Relaxed crystal structures

Cd5Te4S (Imm2), relaxed in r2SCAN+rVV10:
{"group": "Imm2", "cell": {"a": 4.511, "b": 22.637, "c": 6.351}, "sites": [["Cd", "2a", 0, 0, 0], ["Cd", "4d", 0, 0.2011, 0.055], ["Cd", "4d", 0, 0.4104, 0.0514], ["Te", "4d", 0, 0.0952, 0.2884], ["Te", "4d", 0, 0.305, 0.2925], ["S", "2b", 0, 0.5, 0.2946]]}

Cd5Te4Se (Imm2), relaxed in r2SCAN+rVV10:
{"group": "Imm2", "cell": {"a": 4.552, "b": 22.77, "c": 6.419}, "sites": [["Cd", "2a", 0, 0, 0], ["Cd", "4d", 0, 0.2007, 0.0342], ["Cd", "4d", 0, 0.4064, 0.0316], ["Te", "4d", 0, 0.097, 0.2743], ["Te", "4d", 0, 0.3031, 0.2769], ["Se", "2b", 0, 0.5, 0.2781]]}

Hg5Te4S (Imm2), relaxed in r2SCAN+rVV10:
{"group": "Imm2", "cell": {"a": 4.524, "b": 22.67, "c": 6.372}, "sites": [["Hg", "2a", 0, 0, 0], ["Hg", "4d", 0, 0.2048, 0.0501], ["Hg", "4d", 0, 0.4117, 0.0387], ["Te", "4d", 0, 0.0968, 0.28], ["Te", "4d", 0, 0.3068, 0.2894], ["S", "2b", 0, 0.5, 0.2894]]}

Zn5Te4Se (Imm2), relaxed in r2SCAN+rVV10:
{"group": "Imm2", "cell": {"a": 4.243, "b": 21.208, "c": 5.979}, "sites": [["Zn", "2a", 0, 0, 0], ["Zn", "4d", 0, 0.2004, 0.0326], ["Zn", "4d", 0, 0.4067, 0.0327], ["Te", "4d", 0, 0.097, 0.2748], ["Te", "4d", 0, 0.3029, 0.2765], ["Se", "2b", 0, 0.5, 0.2769]]}
